Relaxed structures: Pm-3m SrHg(111) on P-3m1 Sb2Te(0001)

4 cells of SrHg(111) on 7 of Sb2Te(0001), with [1-10] along [5-4-10]; the film is strained by +2.2% and +2.2% in the plane and −0.9% along its normal. The learned potential PET-MAD placed the film on the substrate, for up to three pairs of terminations. DFT then relaxed up to 6 Å on each side of the interface, with the rest of the substrate held and the rest of the film rigid, and the same atoms of each slab alone.

The interface (24 Hg, 42 Sb, 24 Sr and 21 Te atoms), relaxed in r2SCAN+rVV10:
111
Lattice="-2.1579 11.2126 0 -8.6315 -7.4751 0 0 0 43.2" pbc="T T F"
Sb -8.627 -7.472 6.504
Sb -6.469 -3.735 6.504
Sb -8.627 0.003 6.504
Sb -4.311 0.003 6.504
Sb -6.469 3.74 6.504
Sb -2.154 3.74 6.504
Sb -4.311 7.478 6.504
Sb -8.626 -4.976 8.019
Sb -6.468 -1.238 8.019
Sb -2.152 -1.238 8.019
Sb -8.626 2.5 8.019
Sb -4.31 2.5 8.019
Sb -6.468 6.237 8.019
Sb -2.152 6.237 8.019
Sb -8.635 -2.494 10.321
Sb -4.319 -2.494 10.321
Sb -6.477 1.243 10.321
Sb -2.162 1.243 10.321
Sb -8.635 4.981 10.321
Sb -4.319 4.981 10.321
Sb -2.162 8.718 10.321
Sb -6.474 -3.737 11.835
Sb -8.632 0 11.835
Sb -4.316 0 11.835
Sb 0 0 11.835
Sb -6.474 3.738 11.835
Sb -2.158 3.737 11.835
Sb -4.316 7.475 11.835
Te -8.632 -4.983 14.386
Te -6.474 -1.246 14.386
Te -2.158 -1.246 14.386
Te -8.632 2.492 14.386
Te -4.316 2.492 14.386
Te -6.474 6.229 14.386
Te -2.158 6.229 14.386
Sb -8.632 -2.492 16.076
Sb -4.316 -2.492 16.076
Sb -6.474 1.246 16.076
Sb -2.158 1.246 16.076
Sb -8.632 4.983 16.076
Sb -4.316 4.983 16.076
Sb -2.158 8.721 16.076
Te -4.314 7.444 17.816
Te -6.528 -3.757 17.875
Te -8.604 -0.019 17.892
Te -4.296 0.011 18.037
Te -6.383 3.785 18.029
Te -0.042 0.038 18.061
Te -2.129 3.97 18.325
Sb -8.629 2.752 19.649
Sb -4.114 2.258 19.757
Sb -7.213 -1.438 20.109
Sb -3.433 9.677 20.082
Sb -6.311 6.735 20.826
Sb -1.26 5.288 20.938
Sb -8.705 5.322 20.98
Te -2.07 0.818 21.416
Te -6.54 1.034 21.578
Sr -9.715 1.052 22.434
Te -5.729 -2.898 22.649
Sr -8.826 -4.549 23.048
Sr -4.187 -0.094 23.7
Te -3.728 3.24 23.731
Te -8.768 4.08 23.735
Sr -5.713 5.793 23.898
Te -3.959 8.692 23.854
Te -8.85 -1.546 24.191
Hg -0.713 0.315 25.825
Hg -2.591 6.36 25.846
Hg -5.372 -2.907 25.861
Hg -6.011 2.727 25.949
Sr -2.85 3.145 26.75
Sr -7.487 -0.31 26.757
Sr -8.484 5.078 26.797
Sr -4.382 8.807 26.939
Hg -5.247 5.58 27.704
Hg -4.279 0.155 27.8
Hg -8.385 -3.57 28.003
Hg -9.699 2.05 27.987
Sr -5.286 -2.976 29.097
Sr -0.988 0.733 29.102
Sr -6.339 2.617 29.122
Sr -2.084 6.334 29.12
Hg -7.455 -0.51 30.148
Hg -3.139 3.228 30.148
Hg -8.534 5.097 30.148
Hg -4.218 8.834 30.148
Sr -8.534 -3.624 31.279
Sr -4.218 0.113 31.279
Sr -9.613 1.982 31.279
Sr -5.297 5.72 31.279
Hg -5.299 -2.997 32.427
Hg -0.983 0.741 32.427
Hg -6.378 2.61 32.427
Hg -2.062 6.347 32.427
Sr -7.454 -0.51 33.461
Sr -3.139 3.228 33.461
Sr -8.533 5.097 33.461
Sr -4.218 8.834 33.461
Hg -8.532 -3.622 34.703
Hg -4.216 0.116 34.703
Hg -9.611 1.985 34.703
Hg -5.295 5.722 34.703
Sr -5.292 -3 35.801
Sr -0.977 0.737 35.801
Sr -6.371 2.606 35.801
Sr -2.055 6.343 35.801
Hg -7.448 -0.508 36.66
Hg -3.132 3.23 36.66
Hg -8.527 5.099 36.66
Hg -4.211 8.836 36.66

The strained slab of Pm-3m SrHg(111) alone (24 Hg and 24 Sr atoms), relaxed in r2SCAN+rVV10:
48
Lattice="-2.1579 11.2126 0 -8.6315 -7.4751 0 0 0 25.6" pbc="T T F"
Sr -8.432 -3.769 6.745
Sr -4.117 -0.031 6.745
Sr -9.511 1.837 6.745
Sr -5.196 5.575 6.745
Hg -5.189 -3.126 7.879
Hg -0.873 0.611 7.879
Hg -6.268 2.48 7.879
Hg -1.952 6.217 7.879
Sr -7.356 -0.662 9.03
Sr -3.04 3.076 9.03
Sr -8.435 4.944 9.03
Sr -4.119 8.682 9.03
Hg -8.44 -3.792 10.058
Hg -4.124 -0.054 10.058
Hg -9.519 1.815 10.058
Hg -5.203 5.552 10.058
Sr -5.198 -3.156 11.239
Sr -0.882 0.582 11.239
Sr -6.277 2.451 11.239
Sr -1.961 6.188 11.239
Hg -7.354 -0.659 12.346
Hg -3.038 3.079 12.346
Hg -8.433 4.948 12.346
Hg -4.117 8.685 12.346
Sr -8.433 -3.773 13.476
Sr -4.117 -0.036 13.476
Sr -9.512 1.833 13.476
Sr -5.196 5.571 13.476
Hg -5.198 -3.146 14.625
Hg -0.882 0.592 14.625
Hg -6.277 2.46 14.625
Hg -1.961 6.198 14.625
Sr -7.353 -0.659 15.658
Sr -3.037 3.079 15.658
Sr -8.432 4.948 15.658
Sr -4.116 8.685 15.658
Hg -8.43 -3.771 16.9
Hg -4.115 -0.033 16.9
Hg -9.509 1.835 16.9
Hg -5.194 5.573 16.9
Sr -5.191 -3.15 17.998
Sr -0.875 0.588 17.998
Sr -6.27 2.457 17.998
Sr -1.954 6.194 17.998
Hg -7.347 -0.657 18.858
Hg -3.031 3.081 18.858
Hg -8.425 4.95 18.858
Hg -4.11 8.687 18.858

The interface (24 Hg, 42 Sb, 24 Sr and 21 Te atoms), relaxed in r2SCAN+rVV10:
111
Lattice="-2.1579 11.2126 0 -8.6315 -7.4751 0 0 0 43.2" pbc="T T F"
Sb -8.627 -7.472 6.843
Sb -6.469 -3.735 6.843
Sb -8.627 0.003 6.843
Sb -4.311 0.003 6.843
Sb -6.469 3.74 6.843
Sb -2.154 3.74 6.843
Sb -4.311 7.478 6.843
Sb -8.626 -4.976 8.358
Sb -6.468 -1.238 8.358
Sb -2.152 -1.238 8.358
Sb -8.626 2.5 8.358
Sb -4.31 2.5 8.358
Sb -6.468 6.237 8.358
Sb -2.152 6.237 8.358
Sb -8.635 -2.494 10.66
Sb -4.319 -2.494 10.66
Sb -6.477 1.243 10.66
Sb -2.162 1.243 10.66
Sb -8.635 4.981 10.66
Sb -4.319 4.981 10.66
Sb -2.162 8.718 10.66
Sb -6.474 -3.737 12.174
Sb -8.632 0 12.174
Sb -4.316 0 12.174
Sb 0 0 12.174
Sb -6.474 3.738 12.174
Sb -2.158 3.737 12.174
Sb -4.316 7.475 12.174
Te -8.632 -4.983 14.725
Te -6.474 -1.246 14.725
Te -2.158 -1.246 14.725
Te -8.632 2.492 14.725
Te -4.316 2.492 14.725
Te -6.474 6.229 14.725
Te -2.158 6.229 14.725
Sb -8.632 -2.492 16.415
Sb -4.316 -2.492 16.415
Sb -6.474 1.246 16.415
Sb -2.158 1.246 16.415
Sb -8.632 4.983 16.415
Sb -4.316 4.983 16.415
Sb -2.158 8.721 16.415
Te -6.484 -3.762 18.396
Te -8.603 0.044 18.441
Te -4.316 -0.003 18.396
Te -10.777 3.738 18.396
Te -2.133 3.697 18.44
Te -6.488 3.753 18.404
Te -4.372 7.475 18.433
Sb -2.161 6.234 20.153
Sb -8.552 -4.962 20.337
Sb -6.448 -1.257 20.26
Sb -2.158 -1.213 20.265
Sb -4.348 2.478 20.258
Sb -8.704 2.559 20.348
Sb -6.514 6.162 20.337
Te -8.611 -2.458 22.004
Te -4.271 4.958 21.989
Te -2.182 8.685 22.014
Te -4.227 -2.437 22.08
Te -6.427 1.134 22.085
Te -2.254 1.253 22.086
Te -8.601 4.975 22.559
Hg -2.171 6.112 24.238
Sr -8.92 -4.739 24.398
Sr -8.699 2.099 24.405
Sr -6.054 6.351 24.419
Hg -6.537 -2.542 24.492
Hg -1.01 -0.696 24.482
Hg -5.36 3.182 24.478
Sr -4.311 -0.01 24.624
Hg -7.474 -0.364 26.304
Hg -3.032 3.021 26.309
Hg -8.61 5.008 26.308
Hg -4.576 8.673 26.314
Sr -2.143 6.268 27.329
Sr -5.507 -3.071 27.438
Sr -1.051 0.502 27.423
Sr -6.364 2.608 27.435
Hg -8.697 -3.809 28.2
Hg -5.38 5.702 28.242
Hg -4.311 -0.017 28.296
Hg -9.642 1.829 28.29
Sr -7.536 -0.587 29.572
Sr -3.22 3.15 29.572
Sr -8.614 5.019 29.572
Sr -4.299 8.757 29.572
Hg -5.378 -3.079 30.702
Hg -1.062 0.659 30.702
Hg -6.457 2.527 30.702
Hg -2.141 6.265 30.702
Sr -8.611 -3.703 31.832
Sr -4.296 0.035 31.832
Sr -9.69 1.903 31.832
Sr -5.375 5.641 31.832
Hg -7.535 -0.588 32.978
Hg -3.219 3.15 32.978
Hg -8.614 5.018 32.978
Hg -4.298 8.756 32.978
Sr -5.373 -3.078 34.049
Sr -1.057 0.659 34.049
Sr -6.452 2.528 34.049
Sr -2.136 6.265 34.049
Hg -8.61 -3.703 35.235
Hg -4.294 0.035 35.235
Hg -9.689 1.903 35.235
Hg -5.373 5.641 35.235
Sr -7.529 -0.588 36.312
Sr -3.213 3.15 36.312
Sr -8.608 5.019 36.312
Sr -4.292 8.756 36.312

The strained slab of Pm-3m SrHg(111) alone (24 Hg and 24 Sr atoms), relaxed in r2SCAN+rVV10:
48
Lattice="-2.1579 11.2126 0 -8.6315 -7.4751 0 0 0 25.6" pbc="T T F"
Hg -5.421 -3.194 6.92
Hg -1.105 0.543 6.92
Hg -6.5 2.412 6.92
Hg -2.184 6.149 6.92
Sr -8.645 -3.779 7.585
Sr -4.329 -0.041 7.585
Sr -9.723 1.828 7.585
Sr -5.408 5.565 7.585
Hg -7.539 -0.587 8.641
Hg -3.223 3.151 8.641
Hg -8.618 5.019 8.641
Hg -4.302 8.757 8.641
Sr -5.399 -3.129 9.998
Sr -1.083 0.609 9.998
Sr -6.478 2.478 9.998
Sr -2.162 6.215 9.998
Hg -8.648 -3.786 10.985
Hg -4.332 -0.049 10.985
Hg -9.727 1.82 10.985
Hg -5.411 5.557 10.985
Sr -7.552 -0.622 12.121
Sr -3.236 3.115 12.121
Sr -8.631 4.984 12.121
Sr -4.315 8.721 12.121
Hg -5.394 -3.114 13.252
Hg -1.079 0.623 13.252
Hg -6.473 2.492 13.252
Hg -2.157 6.23 13.252
Sr -8.628 -3.738 14.381
Sr -4.312 -0.001 14.381
Sr -9.707 1.868 14.381
Sr -5.391 5.606 14.381
Hg -7.551 -0.623 15.527
Hg -3.236 3.114 15.527
Hg -8.63 4.983 15.527
Hg -4.314 8.721 15.527
Sr -5.389 -3.114 16.598
Sr -1.074 0.624 16.598
Sr -6.468 2.493 16.598
Sr -2.153 6.23 16.598
Hg -8.626 -3.738 17.784
Hg -4.311 -0.001 17.784
Hg -9.705 1.868 17.784
Hg -5.389 5.606 17.784
Sr -7.546 -0.623 18.861
Sr -3.23 3.115 18.861
Sr -8.625 4.983 18.861
Sr -4.309 8.721 18.861

The interface (24 Hg, 42 Sb, 24 Sr and 21 Te atoms), relaxed in r2SCAN+rVV10:
111
Lattice="-2.1579 11.2126 0 -8.6315 -7.4751 0 0 0 43.2" pbc="T T F"
Te -8.631 -4.982 7.004
Te -6.473 -1.245 7.004
Te -2.158 -1.245 7.004
Te -8.631 2.493 7.004
Te -4.315 2.493 7.004
Te -6.473 6.23 7.004
Te -2.158 6.23 7.004
Sb -8.627 -2.487 8.682
Sb -4.311 -2.487 8.682
Sb -6.469 1.251 8.682
Sb -2.153 1.251 8.682
Sb -8.627 4.988 8.682
Sb -4.311 4.988 8.682
Sb -2.153 8.726 8.682
Te -6.473 -3.736 10.646
Te -8.631 0.002 10.646
Te -4.315 0.002 10.646
Te 0.001 0.002 10.646
Te -6.473 3.739 10.646
Te -2.157 3.739 10.646
Te -4.315 7.477 10.646
Sb -8.632 -4.983 12.565
Sb -6.474 -1.246 12.565
Sb -2.158 -1.246 12.565
Sb -8.632 2.492 12.565
Sb -4.316 2.492 12.565
Sb -6.474 6.229 12.565
Sb -2.158 6.229 12.565
Te -8.632 -2.492 14.256
Te -4.316 -2.492 14.256
Te -6.474 1.246 14.256
Te -2.158 1.246 14.256
Te -8.632 4.983 14.256
Te -4.316 4.983 14.256
Te -2.158 8.721 14.256
Sb -6.474 -3.737 16.806
Sb -8.632 0 16.806
Sb -4.316 0 16.806
Sb 0 0 16.806
Sb -6.474 3.738 16.806
Sb -2.158 3.737 16.806
Sb -4.316 7.475 16.806
Sb -8.637 -4.985 18.348
Sb -6.469 -1.243 18.335
Sb -2.163 -1.244 18.337
Sb -4.315 2.486 18.332
Sb -6.467 6.245 18.349
Sb -2.156 6.227 18.318
Sb -8.62 2.48 18.351
Sb -8.62 -2.427 20.477
Sb -4.268 4.929 20.459
Sb -8.648 4.991 20.451
Sb -2.245 8.696 20.458
Sb -4.332 -2.397 20.727
Sb -6.389 1.219 20.735
Sb -2.266 1.186 20.713
Sb -10.752 3.677 22.026
Sb -6.571 -3.764 22.064
Sb -8.721 0.037 22.067
Sb -6.443 3.841 22.054
Sb -2.095 3.792 22.067
Sb -4.307 7.383 22.063
Sb -4.311 -0.012 22.628
Hg -8.679 4.901 24.202
Hg -7.462 -1.688 24.36
Hg -4.218 3.564 24.373
Hg -3.455 9.355 24.356
Sr -4.557 -3.033 24.584
Sr -1.536 1.339 24.581
Sr -6.842 1.735 24.574
Sr -2.164 6.251 24.784
Hg -8.724 -3.656 26.225
Hg -4.307 0.037 26.199
Hg -9.723 1.906 26.216
Hg -5.319 5.665 26.23
Sr -8.618 5.044 27.293
Sr -7.544 -0.662 27.385
Sr -3.288 3.17 27.392
Sr -4.253 8.803 27.393
Hg -5.392 -3.116 28.218
Hg -1.054 0.662 28.201
Hg -6.492 2.503 28.151
Hg -2.161 6.236 28.299
Sr -8.612 -3.673 29.505
Sr -4.296 0.064 29.505
Sr -9.691 1.933 29.505
Sr -5.375 5.671 29.505
Hg -7.533 -0.559 30.636
Hg -3.217 3.179 30.636
Hg -8.612 5.048 30.636
Hg -4.296 8.785 30.636
Sr -5.372 -3.052 31.765
Sr -1.056 0.686 31.765
Sr -6.451 2.555 31.765
Sr -2.135 6.292 31.765
Hg -8.611 -3.674 32.911
Hg -4.295 0.064 32.911
Hg -9.69 1.932 32.911
Hg -5.374 5.67 32.911
Sr -7.528 -0.558 33.982
Sr -3.212 3.179 33.982
Sr -8.607 5.048 33.982
Sr -4.291 8.786 33.982
Hg -5.37 -3.051 35.168
Hg -1.054 0.686 35.168
Hg -6.449 2.555 35.168
Hg -2.133 6.292 35.168
Sr -8.605 -3.674 36.245
Sr -4.289 0.064 36.245
Sr -9.684 1.933 36.245
Sr -5.368 5.67 36.245
